Relaxed point defects in Zn3N2 (Ia-3)

Each is one defect in a periodic cell, named by the atoms that it adds and removes. Nearby atoms may have rearranged, and its site needn't be the most stable one. Unless it was free, the lattice is the bulk crystal's, which may come from another functional.

One interstitial S atom (N32SZn48), relaxed in r2SCAN with the lattice free:
81
Lattice="-9.7763 -0.0365 0.0365 -0.0365 -9.7763 0.0365 -0.0365 -0.0365 9.7763" pbc="T T T"
N -2.457 -7.546 0.038
N -0.023 -4.897 0.033
N -2.466 -2.673 0.048
N -4.886 -0.019 0.021
N -0.026 -0.015 0.017
N -7.364 -7.162 0.063
N -4.917 -4.917 0.073
N -7.362 -2.293 0.066
Zn -6.368 -8.601 1.022
Zn -3.481 -6.134 1.027
Zn -8.345 -3.732 1.037
Zn -1.423 -1.245 0.976
Zn -5.845 -1.495 1.168
Zn -1.016 -8.355 1.271
Zn -8.84 -6.384 1.275
Zn -3.936 -3.49 1.268
Zn -3.721 -8.811 1.544
Zn -6.147 -5.876 1.47
Zn -1.228 -3.937 1.484
Zn -8.585 -1.029 1.456
N -4.913 -7.294 2.225
N -9.792 -2.499 2.299
N -2.214 -9.787 2.431
N -7.212 -9.785 2.488
N -7.576 -4.948 2.513
N -2.672 -4.901 2.468
N -9.803 -7.368 2.719
N -4.946 -2.468 2.673
Zn -3.633 -1.048 3.327
Zn -8.637 -8.847 3.506
Zn -1.26 -5.89 3.492
Zn -6.111 -4.024 3.487
Zn -5.95 -8.227 3.68
Zn -3.936 -6.407 3.731
Zn -8.9 -3.567 3.73
Zn -6.652 -1.463 3.698
Zn -0.975 -1.465 3.701
Zn -1.533 -8.595 3.947
Zn -3.459 -3.735 3.947
Zn -8.392 -6.168 3.983
N -4.446 -9.32 4.456
N -2.42 -7.089 4.924
N -4.921 -4.921 4.933
N -0.043 -4.937 4.928
N -2.441 -2.31 4.885
N -9.787 -0.057 4.932
N -7.37 -7.573 4.994
N -7.474 -2.797 4.958
S -5.402 -0.536 5.412
Zn -6.397 -6.068 5.892
Zn -1.445 -3.72 5.905
Zn -8.312 -1.252 5.919
Zn -3.353 -8.543 5.961
Zn -5.908 -3.446 6.129
Zn -8.926 -8.387 6.158
Zn -1.002 -6.334 6.158
Zn -3.687 -1.787 6.339
Zn -3.727 -5.886 6.378
Zn -8.603 -3.972 6.395
Zn -1.157 -0.979 6.371
Zn -6.365 -8.598 6.7
N -4.911 -7.352 7.223
N -0.056 -2.496 7.169
N -2.662 -0.081 7.344
N -7.195 -4.966 7.409
N -2.288 -4.926 7.375
N -7.662 -0.081 7.485
N -0.074 -7.377 7.586
N -4.947 -2.609 7.673
Zn -6.118 -1.043 8.322
Zn -1.294 -8.846 8.403
Zn -8.634 -5.937 8.392
Zn -3.72 -4.035 8.443
Zn -3.973 -8.37 8.648
Zn -5.931 -6.356 8.633
Zn -1.026 -3.479 8.608
Zn -8.838 -1.518 8.614
Zn -6.384 -3.737 8.848
Zn -8.469 -8.63 8.947
Zn -1.51 -6.139 8.85
Zn -3.477 -1.245 8.9
